Relaxed structures from a DFT study of Si on Mo's site at the top of the slip by 1/2[11-1] on (112) in Mo (Im-3m)

They can include metastable forms and reference structures, such as a clean host or a free molecule. Learned potentials proposed many of the starting structures, and made any amorphous part.

A guest at one site (Mo101Si), relaxed in r2SCAN with the slip held:
102
Lattice="0 -8.9119 0 8.1861 4.4559 0 0.6458 -2.228 22.0509" pbc="T T T"
Mo 0.909 -2.229 0.549
Mo 6.368 -2.228 0.548
Mo 6.37 2.229 0.549
Mo 0.91 -6.684 0.551
Mo 3.637 -6.685 0.55
Mo 3.636 -2.227 0.551
Mo 1.818 -4.456 1.841
Mo 4.551 -4.457 1.841
Mo 7.275 -4.456 1.838
Mo 1.819 0 1.843
Mo 4.549 0 1.836
Mo 7.275 0.001 1.84
Mo 2.73 -6.683 3.128
Mo 2.732 -2.229 3.129
Mo 5.455 -2.229 3.133
Mo 8.185 -2.228 3.13
Mo 5.457 2.229 3.134
Mo 8.184 2.229 3.131
Mo 0.909 -8.912 4.412
Mo 0.908 -4.456 4.425
Mo 3.637 -4.456 4.421
Mo 6.371 -4.456 4.431
Mo 3.637 0 4.411
Mo 6.367 0 4.424
Mo 1.818 -6.674 5.708
Mo 4.55 -6.682 5.709
Mo 1.817 -2.238 5.707
Mo 4.551 -2.23 5.712
Mo 7.276 -2.23 5.708
Mo 7.276 2.23 5.708
Mo 2.732 -4.455 6.992
Mo 5.443 -4.457 6.996
Mo 8.194 -4.456 6.988
Mo 2.737 0 6.965
Mo 5.456 0 6.981
Mo 8.183 0 6.988
Mo 0.927 -6.692 8.272
Mo 3.617 -6.705 8.299
Mo 0.928 -2.22 8.273
Mo 3.618 -2.208 8.298
Mo 6.369 -2.23 8.272
Mo 6.371 2.231 8.271
Si 1.797 -8.913 9.389
Mo 7.322 -4.458 9.541
Mo 4.544 0.005 9.534
Mo 7.218 -0.001 9.548
Mo 1.837 -4.458 9.574
Mo 4.569 -4.453 9.554
Mo 1.541 -6.786 10.958
Mo 7.002 -2.238 11.037
Mo 1.531 -2.13 10.955
Mo 6.999 2.236 11.039
Mo 4.316 -6.635 11.056
Mo 4.316 -2.27 11.056
Mo 2.461 -8.913 12.194
Mo 2.464 -4.456 12.301
Mo 5.193 -4.453 12.336
Mo 5.186 0 12.294
Mo 7.971 -0.001 12.286
Mo 7.886 -4.457 12.36
Mo 0.652 -6.688 13.576
Mo 3.368 -6.689 13.589
Mo 6.104 -6.698 13.61
Mo 0.652 -2.224 13.578
Mo 3.366 -2.224 13.589
Mo 6.104 -2.214 13.609
Mo 4.27 -0.001 14.847
Mo 1.555 -8.911 14.858
Mo 1.56 -4.457 14.858
Mo 4.284 -4.456 14.869
Mo 7.013 -4.456 14.879
Mo 7.021 0 14.857
Mo 2.463 -6.682 16.149
Mo 2.464 -2.23 16.149
Mo 5.192 -6.69 16.155
Mo 5.192 -2.223 16.154
Mo 7.925 -2.227 16.157
Mo 7.926 2.228 16.157
Mo 0.648 -8.912 17.444
Mo 3.373 -8.912 17.445
Mo 0.646 -4.455 17.442
Mo 3.374 -4.456 17.444
Mo 6.103 -4.456 17.449
Mo 6.102 0 17.44
Mo 1.554 -6.684 18.735
Mo 4.284 -6.686 18.733
Mo 7.013 -6.684 18.737
Mo 1.555 -2.227 18.734
Mo 4.284 -2.226 18.735
Mo 7.014 -2.229 18.737
Mo 2.466 -8.911 20.024
Mo 2.465 -4.456 20.024
Mo 5.193 -4.458 20.023
Mo 7.922 -4.456 20.026
Mo 5.195 0.001 20.024
Mo 7.92 -0.001 20.024
Mo 0.647 -6.683 21.312
Mo 3.375 -6.684 21.312
Mo 6.101 -6.683 21.311
Mo 0.649 -2.228 21.313
Mo 3.374 -2.228 21.31
Mo 6.102 -2.229 21.314

A guest at one site (Mo101Si), relaxed in r2SCAN with the slip held:
102
Lattice="0 -8.9119 0 8.1861 4.4559 0 0.6458 -2.228 22.0509" pbc="T T T"
Mo 3.641 -6.684 0.547
Mo 0.907 -2.228 0.549
Mo 6.365 -2.228 0.549
Mo 0.909 -6.685 0.554
Mo 3.641 -2.228 0.552
Mo 6.367 2.229 0.551
Mo 1.821 -4.458 1.839
Mo 4.545 -4.456 1.84
Mo 7.277 -4.455 1.839
Mo 1.822 0.001 1.839
Mo 4.545 0 1.84
Mo 7.277 -0.001 1.838
Mo 2.724 -6.684 3.13
Mo 2.725 -2.228 3.126
Mo 5.467 -2.227 3.142
Mo 8.184 -2.228 3.123
Mo 5.457 2.228 3.132
Mo 8.186 2.228 3.131
Mo 0.909 -8.919 4.414
Mo 3.641 -4.451 4.411
Mo 6.365 -4.45 4.415
Mo 0.908 -4.449 4.413
Mo 3.642 -0.006 4.413
Mo 6.364 -0.004 4.413
Mo 1.824 -6.684 5.688
Mo 4.556 -6.684 5.702
Mo 1.821 -2.229 5.704
Mo 4.525 -2.227 5.708
Mo 7.294 -2.228 5.738
Mo 7.266 2.228 5.703
Mo 2.724 -4.48 6.98
Mo 5.459 -4.456 6.973
Mo 8.191 -4.454 6.97
Mo 2.724 0.024 6.979
Mo 5.459 0 6.973
Mo 8.188 -0.001 6.967
Si 0.938 -6.684 8.235
Mo 3.644 -6.683 8.265
Mo 0.903 -2.229 8.265
Mo 3.643 -2.228 8.267
Mo 6.33 -2.228 8.252
Mo 6.373 2.228 8.259
Mo 1.825 -8.923 9.523
Mo 4.538 -4.462 9.544
Mo 1.808 -4.442 9.516
Mo 7.289 -4.397 9.516
Mo 7.287 -0.062 9.518
Mo 4.541 0.007 9.542
Mo 1.566 -6.679 10.934
Mo 4.289 -6.687 11.049
Mo 1.568 -2.229 11.047
Mo 4.274 -2.225 11.032
Mo 7.028 2.229 10.999
Mo 6.978 -2.233 11.062
Mo 2.458 -8.903 12.301
Mo 2.459 -4.465 12.298
Mo 5.193 -4.466 12.319
Mo 7.928 -4.452 12.31
Mo 5.198 0.01 12.321
Mo 7.925 -0.004 12.31
Mo 0.651 -6.684 13.588
Mo 3.363 -6.685 13.58
Mo 6.113 -6.683 13.593
Mo 0.646 -2.229 13.598
Mo 3.374 -2.228 13.601
Mo 6.1 -2.228 13.601
Mo 1.555 -8.91 14.87
Mo 1.554 -4.456 14.869
Mo 4.284 -4.46 14.87
Mo 7.015 -4.455 14.872
Mo 4.283 0.004 14.87
Mo 7.014 -0.002 14.875
Mo 2.464 -6.683 16.155
Mo 5.193 -6.684 16.155
Mo 2.465 -2.227 16.155
Mo 5.193 -2.23 16.159
Mo 7.923 -2.228 16.156
Mo 7.923 2.228 16.158
Mo 0.646 -8.911 17.449
Mo 3.375 -8.913 17.45
Mo 0.646 -4.455 17.45
Mo 3.374 -4.456 17.448
Mo 6.103 -4.456 17.449
Mo 6.103 0 17.449
Mo 1.556 -6.684 18.736
Mo 4.284 -6.684 18.737
Mo 7.011 -6.684 18.738
Mo 1.555 -2.228 18.736
Mo 4.285 -2.228 18.737
Mo 7.013 -2.227 18.738
Mo 2.465 -8.912 20.024
Mo 2.465 -4.456 20.026
Mo 5.192 -4.456 20.026
Mo 7.925 -4.456 20.027
Mo 5.192 0 20.028
Mo 7.923 0 20.026
Mo 0.646 -6.685 21.314
Mo 3.373 -6.684 21.312
Mo 6.106 -6.683 21.311
Mo 0.645 -2.227 21.314
Mo 3.372 -2.228 21.311
Mo 6.104 -2.228 21.311

A guest at one site (Mo101Si), relaxed in r2SCAN with the slip held:
102
Lattice="0 -8.9119 0 8.1861 4.4559 0 0.6458 -2.228 22.0509" pbc="T T T"
Mo 0.911 -6.685 0.552
Mo 3.64 -6.686 0.553
Mo 0.91 -2.226 0.55
Mo 3.64 -2.227 0.552
Mo 6.364 -2.228 0.552
Mo 6.365 2.228 0.553
Mo 1.817 -4.455 1.842
Mo 4.548 -4.457 1.839
Mo 1.817 0.001 1.833
Mo 4.543 -0.001 1.845
Mo 7.276 0 1.845
Mo 7.285 -4.456 1.853
Mo 2.729 -6.679 3.125
Mo 2.73 -2.234 3.124
Mo 5.461 -2.232 3.125
Mo 8.181 -2.232 3.122
Mo 5.46 2.232 3.124
Mo 8.183 2.234 3.122
Mo 0.923 -8.913 4.446
Mo 0.908 -4.455 4.416
Mo 3.642 -4.456 4.413
Mo 6.343 -4.456 4.422
Mo 3.64 0 4.394
Mo 6.374 0 4.413
Mo 1.821 -6.668 5.684
Mo 4.541 -6.709 5.717
Mo 1.822 -2.241 5.685
Mo 4.539 -2.203 5.714
Mo 7.283 -2.223 5.698
Mo 7.281 2.221 5.697
Si 2.728 -0.002 6.95
Mo 2.735 -4.456 6.975
Mo 5.458 -4.455 6.971
Mo 8.164 -4.456 6.951
Mo 5.471 0 6.974
Mo 8.188 0.001 6.971
Mo 0.923 -6.705 8.227
Mo 0.918 -2.206 8.227
Mo 3.629 -6.678 8.25
Mo 3.632 -2.237 8.256
Mo 6.363 -2.221 8.261
Mo 6.364 2.223 8.265
Mo 1.798 -8.914 9.509
Mo 1.822 -4.457 9.541
Mo 4.612 -4.458 9.526
Mo 7.284 -4.45 9.534
Mo 4.437 -0.002 9.483
Mo 7.334 0.001 9.53
Mo 1.551 -6.69 11.028
Mo 4.299 -6.698 11.026
Mo 1.562 -2.227 11.027
Mo 4.293 -2.216 11.029
Mo 7.003 -2.246 11.038
Mo 6.997 2.253 11.038
Mo 2.457 -8.912 12.303
Mo 2.469 -4.458 12.318
Mo 5.183 -4.455 12.315
Mo 7.928 -4.456 12.319
Mo 5.2 0.002 12.292
Mo 7.924 0 12.305
Mo 0.645 -6.685 13.599
Mo 3.375 -6.687 13.595
Mo 6.104 -6.686 13.604
Mo 0.645 -2.228 13.597
Mo 3.376 -2.223 13.595
Mo 6.102 -2.227 13.603
Mo 1.556 -8.912 14.874
Mo 1.558 -4.455 14.872
Mo 4.286 -4.456 14.876
Mo 7.01 -4.457 14.874
Mo 4.281 0 14.873
Mo 7.013 0.001 14.869
Mo 2.464 -6.682 16.161
Mo 5.193 -6.684 16.159
Mo 2.464 -2.23 16.16
Mo 5.193 -2.226 16.161
Mo 7.924 -2.228 16.162
Mo 7.924 2.228 16.163
Mo 3.374 -4.456 17.45
Mo 6.104 -0.001 17.45
Mo 0.646 -8.911 17.451
Mo 3.375 -8.91 17.451
Mo 0.644 -4.457 17.451
Mo 6.104 -4.457 17.451
Mo 1.555 -6.685 18.74
Mo 4.285 -6.684 18.739
Mo 7.012 -6.684 18.739
Mo 1.557 -2.227 18.741
Mo 4.285 -2.228 18.737
Mo 7.011 -2.228 18.742
Mo 2.465 -8.913 20.029
Mo 2.464 -4.455 20.027
Mo 5.193 -4.456 20.026
Mo 7.924 -4.457 20.027
Mo 5.192 0 20.027
Mo 7.924 0.001 20.025
Mo 0.645 -6.683 21.314
Mo 3.374 -6.683 21.314
Mo 6.105 -6.684 21.317
Mo 0.644 -2.229 21.315
Mo 3.374 -2.229 21.32
Mo 6.105 -2.228 21.311

A guest at one site (Mo101Si), relaxed in r2SCAN with the slip held:
102
Lattice="0 -8.9119 0 8.1861 4.4559 0 0.6458 -2.228 22.0509" pbc="T T T"
Si 0.911 -6.683 0.541
Mo 3.65 -6.685 0.546
Mo 0.909 -2.228 0.544
Mo 3.64 -2.229 0.546
Mo 6.356 -2.228 0.543
Mo 6.364 2.229 0.544
Mo 4.541 -4.453 1.832
Mo 1.816 -4.446 1.831
Mo 7.286 -4.428 1.813
Mo 1.816 -0.012 1.832
Mo 4.54 -0.002 1.831
Mo 7.287 -0.027 1.814
Mo 2.707 -6.684 3.083
Mo 2.732 -2.228 3.112
Mo 5.45 -2.228 3.116
Mo 8.187 -2.229 3.119
Mo 5.483 2.228 3.103
Mo 8.185 2.228 3.114
Mo 0.909 -8.918 4.402
Mo 3.64 -4.462 4.401
Mo 6.364 -4.459 4.401
Mo 0.91 -4.45 4.401
Mo 3.641 0.005 4.402
Mo 6.365 0.003 4.399
Mo 1.82 -6.685 5.69
Mo 4.539 -6.684 5.672
Mo 1.823 -2.228 5.684
Mo 4.549 -2.228 5.682
Mo 7.278 -2.227 5.683
Mo 7.278 2.227 5.687
Mo 2.728 -4.458 6.958
Mo 5.46 -4.455 6.957
Mo 8.184 -4.455 6.958
Mo 2.728 0.001 6.96
Mo 5.459 0 6.958
Mo 8.185 -0.001 6.956
Mo 0.907 -6.683 8.243
Mo 3.643 -6.683 8.248
Mo 0.91 -2.228 8.249
Mo 6.364 2.227 8.242
Mo 3.639 -2.229 8.25
Mo 6.366 -2.228 8.254
Mo 1.821 -8.908 9.528
Mo 1.818 -4.456 9.532
Mo 4.546 -4.459 9.53
Mo 7.276 -4.457 9.534
Mo 4.549 0 9.536
Mo 7.277 0 9.534
Mo 1.555 -6.682 11.038
Mo 4.278 -6.682 11.04
Mo 1.559 -2.227 11.036
Mo 4.288 -2.231 11.037
Mo 7.01 -2.227 11.04
Mo 7.015 2.225 11.037
Mo 2.465 -8.914 12.314
Mo 2.464 -4.454 12.321
Mo 5.193 -4.456 12.318
Mo 7.924 -4.457 12.319
Mo 5.191 0 12.322
Mo 7.924 0.001 12.319
Mo 0.645 -6.685 13.61
Mo 3.374 -6.684 13.607
Mo 6.104 -6.683 13.606
Mo 0.644 -2.227 13.609
Mo 3.374 -2.228 13.608
Mo 6.105 -2.228 13.607
Mo 1.556 -8.912 14.884
Mo 1.554 -4.455 14.881
Mo 4.288 -4.456 14.884
Mo 7.011 -4.456 14.883
Mo 4.285 0 14.877
Mo 7.01 0 14.881
Mo 2.467 -6.685 16.17
Mo 5.19 -6.683 16.171
Mo 2.467 -2.228 16.17
Mo 5.19 -2.229 16.172
Mo 7.924 -2.23 16.17
Mo 7.923 2.231 16.168
Mo 0.644 -8.912 17.454
Mo 3.371 -8.913 17.462
Mo 0.643 -4.455 17.462
Mo 3.373 -4.456 17.458
Mo 6.111 -4.456 17.472
Mo 6.104 0 17.463
Mo 1.556 -6.679 18.744
Mo 4.287 -6.681 18.745
Mo 7.01 -6.677 18.744
Mo 1.554 -2.234 18.744
Mo 4.287 -2.231 18.745
Mo 7.01 -2.234 18.743
Mo 2.464 -8.912 20.02
Mo 2.468 -4.455 20.03
Mo 5.171 -4.456 20.041
Mo 5.2 0 20.027
Mo 7.918 -0.001 20.033
Mo 7.941 -4.456 20.061
Mo 0.649 -6.671 21.308
Mo 3.366 -6.711 21.328
Mo 6.11 -6.687 21.311
Mo 0.649 -2.239 21.31
Mo 3.364 -2.201 21.328
Mo 6.11 -2.226 21.312

A guest at one site (Mo101Si), relaxed in r2SCAN with the slip held:
102
Lattice="0 -8.9119 0 8.1861 4.4559 0 0.6458 -2.228 22.0509" pbc="T T T"
Mo 0.907 -6.698 0.546
Mo 3.631 -6.686 0.544
Mo 0.908 -2.216 0.544
Mo 3.632 -2.225 0.545
Mo 6.375 -2.199 0.526
Mo 6.377 2.2 0.527
Mo 1.8 -4.456 1.794
Mo 4.572 -4.456 1.815
Mo 7.274 -4.456 1.826
Mo 1.822 0.001 1.823
Mo 4.54 0.001 1.829
Mo 7.278 -0.001 1.833
Mo 2.731 -6.677 3.114
Mo 2.731 -2.235 3.114
Mo 5.456 -2.231 3.114
Mo 8.185 -2.233 3.114
Mo 5.456 2.231 3.113
Mo 8.186 2.234 3.113
Mo 0.913 -8.913 4.396
Mo 0.911 -4.456 4.405
Mo 3.63 -4.455 4.385
Mo 6.368 -4.456 4.4
Mo 3.638 -0.001 4.396
Mo 6.37 0.002 4.396
Mo 1.819 -6.682 5.687
Mo 4.549 -6.684 5.686
Mo 1.819 -2.23 5.688
Mo 4.551 -2.228 5.686
Mo 7.274 -2.227 5.687
Mo 7.275 2.227 5.686
Mo 2.731 -4.457 6.958
Mo 5.454 -4.456 6.956
Mo 8.187 -4.456 6.96
Mo 2.731 0 6.96
Mo 5.457 0 6.964
Mo 8.184 0 6.957
Mo 0.909 -6.682 8.249
Mo 0.912 -2.23 8.249
Mo 3.637 -6.683 8.254
Mo 3.638 -2.231 8.253
Mo 6.367 -2.228 8.254
Mo 6.367 2.23 8.253
Mo 1.82 -8.913 9.53
Mo 1.814 -4.455 9.532
Mo 4.548 -4.457 9.534
Mo 7.276 -4.458 9.531
Mo 4.551 0.001 9.53
Mo 7.278 0.003 9.536
Mo 1.554 -6.687 11.034
Mo 4.281 -6.685 11.04
Mo 1.556 -2.225 11.039
Mo 4.284 -2.226 11.036
Mo 7.018 -2.229 11.038
Mo 7.012 2.229 11.041
Mo 2.465 -8.914 12.318
Mo 2.465 -4.455 12.316
Mo 5.194 -4.453 12.317
Mo 7.92 -4.454 12.321
Mo 5.195 -0.001 12.317
Mo 7.923 -0.002 12.321
Mo 0.648 -6.684 13.613
Mo 3.375 -6.684 13.606
Mo 6.1 -6.684 13.61
Mo 0.645 -2.228 13.61
Mo 3.378 -2.228 13.614
Mo 6.101 -2.227 13.612
Mo 1.557 -8.911 14.884
Mo 1.558 -4.456 14.883
Mo 4.281 -4.456 14.884
Mo 7.013 -4.454 14.882
Mo 4.282 0 14.885
Mo 7.013 -0.002 14.883
Mo 2.462 -6.685 16.175
Mo 5.194 -6.683 16.175
Mo 2.464 -2.227 16.171
Mo 5.202 -2.229 16.186
Mo 7.921 -2.228 16.166
Mo 7.919 2.229 16.175
Mo 0.646 -8.918 17.457
Mo 3.376 -8.915 17.458
Mo 0.647 -4.45 17.456
Mo 3.376 -4.453 17.457
Mo 6.101 -4.449 17.456
Mo 6.101 -0.007 17.456
Mo 1.554 -6.683 18.737
Mo 4.292 -6.685 18.741
Mo 7.01 -6.685 18.748
Mo 1.557 -2.227 18.744
Mo 4.26 -2.228 18.756
Mo 7.032 -2.228 18.776
Mo 2.455 -8.884 20.044
Mo 2.456 -4.485 20.044
Mo 5.2 -4.459 20.025
Mo 7.924 -4.467 20.026
Mo 5.201 0.002 20.026
Mo 7.924 0.014 20.024
Si 0.646 -6.684 21.311
Mo 3.386 -6.684 21.312
Mo 6.1 -6.683 21.31
Mo 0.646 -2.228 21.311
Mo 3.378 -2.229 21.311
Mo 6.091 -2.228 21.31
